Relaxed structures: R-3m CuCrO2(1-102) on P42/mnm TiO2(100)

3 cells of CuCrO2(1-102) on 4 of TiO2(100), with [1-10-1] along [001]; the film is strained by +3.0% and −0.8% in the plane and −0.6% along its normal. The learned potential PET-MAD placed the film on the substrate, for up to three pairs of terminations. DFT then relaxed up to 6 Å on each side of the interface, with the rest of the substrate held and the rest of the film rigid, and the same atoms of each slab alone.

The interface (24 Cr, 24 Cu, 112 O and 32 Ti atoms), relaxed in r2SCAN+rVV10:
192
Lattice="5.9148 0 0 0 9.175 0 0 0 50.4" pbc="T T F"
O 2.956 1.715 6.569
O 5.913 1.715 6.569
O 2.956 6.302 6.569
O 5.913 6.302 6.569
Ti 1.475 2.211 7.544
Ti 4.433 2.211 7.544
Ti 1.475 6.798 7.544
Ti 4.433 6.798 7.544
O 0.003 3.413 8.326
O 2.96 3.413 8.326
O 0.003 8 8.326
O 2.96 8 8.326
O 1.48 1.005 8.913
O 4.437 1.005 8.913
O 1.48 5.592 8.913
O 4.437 5.592 8.913
Ti 2.948 4.555 9.786
Ti 5.905 4.555 9.786
Ti 2.948 9.142 9.786
Ti 5.905 9.142 9.786
O 1.478 3.74 10.681
O 4.436 3.74 10.681
O 1.478 8.327 10.681
O 4.436 8.327 10.681
O 0.001 1.45 11.195
O 2.958 1.45 11.195
O 0.001 6.037 11.195
O 2.958 6.037 11.195
Ti 1.479 2.294 12.1
Ti 4.436 2.294 12.1
Ti 1.479 6.881 12.1
Ti 4.436 6.881 12.1
O 0 3.192 12.998
O 2.957 3.192 12.998
O 0 7.779 12.998
O 2.957 7.779 12.998
O 1.479 0.898 13.495
O 4.436 0.898 13.495
O 1.479 5.485 13.495
O 4.436 5.485 13.495
Ti 0 0 14.393
Ti 2.957 0 14.393
Ti 0 4.588 14.393
Ti 2.957 4.588 14.393
O 1.479 3.689 15.291
O 4.436 3.689 15.291
O 1.479 8.277 15.291
O 4.436 8.277 15.291
O 0 1.396 15.789
O 2.957 1.396 15.789
O 0 5.983 15.789
O 2.957 5.983 15.789
Ti 1.479 2.294 16.687
Ti 4.436 2.294 16.687
Ti 1.479 6.881 16.687
Ti 4.436 6.881 16.687
O 0 3.192 17.585
O 2.957 3.192 17.585
O 0 7.779 17.585
O 2.957 7.779 17.585
O 1.479 0.898 18.083
O 4.436 0.898 18.083
O 1.479 5.485 18.083
O 4.436 5.485 18.083
Ti 0 0 18.981
Ti 2.957 0 18.981
Ti 0 4.588 18.981
Ti 2.957 4.588 18.981
O 1.468 8.288 19.819
O 4.452 8.285 19.831
O 1.47 3.711 19.896
O 4.443 3.69 19.891
O 2.981 5.978 20.405
O 5.904 6.022 20.358
O 2.982 1.347 20.478
O 0.001 1.395 20.484
Ti 1.457 6.873 21.24
Ti 4.476 6.916 21.218
Ti 4.385 2.224 21.289
Ti 1.323 2.366 21.476
O 2.953 7.937 21.957
O 2.953 3.277 22.147
O 0.009 7.907 22.114
O 0.014 3.313 22.263
O 1.45 5.728 22.688
O 4.48 5.776 22.764
O 4.465 1.052 22.88
O 1.45 1.084 22.97
Ti 2.988 4.647 23.32
Ti 2.95 9.04 23.368
Ti 5.855 9.026 23.715
Ti 5.855 4.88 23.881
O 1.601 8.115 24.324
O 4.312 8.21 24.326
O 4.328 4.063 24.475
O 1.654 4.207 24.529
O 0.06 6 25.557
O 0.075 0.192 25.78
O 0.101 3.037 26.116
Cr 1.243 7.713 26.197
Cu 4.257 6.191 26.311
Cr 1.261 4.549 26.379
Cu 4.256 0.106 26.47
Cr 1.226 1.607 26.461
Cu 4.26 3.049 26.53
O 2.446 6.185 26.738
O 2.442 0.01 26.811
O 2.476 3.08 26.913
O 0.784 7.664 28.153
O 0.788 1.535 28.314
O 0.791 4.654 28.285
Cr 1.981 0.01 28.738
Cu 4.911 1.545 28.735
Cu 4.931 4.646 28.75
Cr 1.984 6.166 28.706
Cu 4.93 7.668 28.664
Cr 1.971 3.102 28.793
O 3.166 4.632 29.246
O 3.178 7.678 29.233
O 3.153 1.553 29.256
O 1.484 6.162 30.639
O 1.481 0.027 30.656
O 1.481 3.098 30.692
Cu 5.632 0.038 31.162
Cr 2.674 1.571 31.162
Cu 5.632 3.096 31.162
Cr 2.674 4.63 31.162
Cu 5.632 6.155 31.162
Cr 2.674 7.688 31.162
O 3.861 3.055 31.67
O 3.861 6.113 31.67
O 3.861 9.171 31.67
O 2.179 1.614 33.07
O 2.179 4.672 33.07
O 2.179 7.73 33.07
Cr 3.365 0.042 33.579
Cu 0.408 1.567 33.579
Cr 3.365 3.1 33.579
Cu 0.408 4.625 33.579
Cr 3.365 6.159 33.579
Cu 0.408 7.684 33.579
O 4.552 1.525 34.087
O 4.552 4.584 34.087
O 4.552 7.642 34.087
O 2.87 0.085 35.487
O 2.87 3.143 35.487
O 2.87 6.201 35.487
Cu 1.099 0.038 35.996
Cr 4.056 1.571 35.996
Cu 1.099 3.096 35.996
Cr 4.056 4.63 35.996
Cu 1.099 6.155 35.996
Cr 4.056 7.688 35.996
O 5.243 3.055 36.504
O 5.243 6.113 36.504
O 5.243 9.171 36.504
O 3.561 1.614 37.904
O 3.561 4.672 37.904
O 3.561 7.73 37.904
Cr 4.748 0.042 38.413
Cu 1.79 1.567 38.413
Cr 4.748 3.1 38.413
Cu 1.79 4.625 38.413
Cr 4.748 6.159 38.413
Cu 1.79 7.684 38.413
O 0.019 1.525 38.921
O 0.019 4.584 38.921
O 0.019 7.642 38.921
O 4.286 0.021 40.319
O 4.286 3.079 40.319
O 4.286 6.137 40.319
Cu 2.518 0.019 40.797
Cu 2.518 3.078 40.797
Cu 2.518 6.136 40.797
Cr 5.453 1.546 40.853
Cr 5.453 4.604 40.853
Cr 5.453 7.662 40.853
O 0.749 0.014 41.293
O 0.749 3.072 41.293
O 0.749 6.131 41.293
O 5.052 1.552 42.807
O 5.052 4.611 42.807
O 5.052 7.669 42.807
Cr 0.502 -0.001 43.199
Cu 3.235 1.541 43.2
Cr 0.502 3.058 43.199
Cu 3.235 4.599 43.2
Cr 0.502 6.116 43.199
Cu 3.235 7.658 43.2
O 1.477 1.528 43.781
O 1.477 4.586 43.781
O 1.477 7.645 43.781

The strained slab of R-3m CuCrO2(1-102) alone (24 Cr, 24 Cu and 48 O atoms), relaxed in r2SCAN+rVV10:
96
Lattice="5.9148 0 0 0 9.175 0 0 0 32" pbc="T T F"
O 0.06 0.043 7.119
O 0.06 3.101 7.119
O 0.06 6.159 7.119
Cr 1.131 1.573 7.613
Cr 1.131 4.631 7.613
Cr 1.131 7.69 7.613
Cu 4.239 0.046 7.651
Cu 4.239 3.105 7.651
Cu 4.239 6.163 7.651
O 2.433 0.049 8.003
O 2.433 3.108 8.003
O 2.433 6.166 8.003
O 0.814 1.574 9.498
O 0.814 4.632 9.498
O 0.814 7.691 9.498
Cu 4.949 1.573 9.947
Cu 4.949 4.631 9.947
Cu 4.949 7.69 9.947
Cr 2.018 0.044 9.95
Cr 2.017 3.103 9.95
Cr 2.017 6.161 9.95
O 3.194 1.573 10.459
O 3.194 4.631 10.459
O 3.194 7.689 10.459
O 1.528 0.043 11.875
O 1.528 3.101 11.875
O 1.528 6.16 11.875
Cu 5.676 0.042 12.382
Cr 2.718 1.575 12.382
Cu 5.676 3.101 12.382
Cr 2.718 4.634 12.382
Cu 5.676 6.159 12.382
Cr 2.718 7.692 12.382
O 3.905 0.001 12.89
O 3.905 3.059 12.89
O 3.905 6.117 12.89
O 2.223 1.618 14.29
O 2.223 4.676 14.29
O 2.223 7.735 14.29
Cr 3.41 0.046 14.799
Cu 0.452 1.571 14.799
Cr 3.41 3.105 14.799
Cu 0.452 4.63 14.799
Cr 3.41 6.163 14.799
Cu 0.452 7.688 14.799
O 4.596 1.53 15.307
O 4.596 4.588 15.307
O 4.596 7.646 15.307
O 2.914 0.089 16.707
O 2.914 3.147 16.707
O 2.914 6.205 16.707
Cu 1.143 0.042 17.216
Cr 4.101 1.575 17.216
Cu 1.143 3.101 17.216
Cr 4.101 4.634 17.216
Cu 1.143 6.159 17.216
Cr 4.101 7.692 17.216
O 5.287 0.001 17.724
O 5.287 3.059 17.724
O 5.287 6.117 17.724
O 3.606 1.618 19.124
O 3.606 4.676 19.124
O 3.606 7.735 19.124
Cr 4.792 0.046 19.633
Cu 1.835 1.571 19.633
Cr 4.792 3.105 19.633
Cu 1.835 4.63 19.633
Cr 4.792 6.163 19.633
Cu 1.835 7.688 19.633
O 0.064 1.53 20.141
O 0.064 4.588 20.141
O 0.064 7.646 20.141
O 4.33 0.025 21.539
O 4.33 3.083 21.539
O 4.33 6.142 21.539
Cu 2.562 0.024 22.017
Cu 2.562 3.082 22.017
Cu 2.562 6.14 22.017
Cr 5.497 1.55 22.073
Cr 5.497 4.608 22.073
Cr 5.497 7.666 22.073
O 0.793 0.018 22.513
O 0.793 3.077 22.513
O 0.793 6.135 22.513
O 5.096 1.556 24.027
O 5.096 4.615 24.027
O 5.096 7.673 24.027
Cr 0.546 0.004 24.419
Cu 3.279 1.545 24.42
Cr 0.546 3.062 24.419
Cu 3.279 4.604 24.42
Cr 0.546 6.12 24.419
Cu 3.279 7.662 24.42
O 1.521 1.532 25.001
O 1.521 4.59 25.001
O 1.521 7.649 25.001
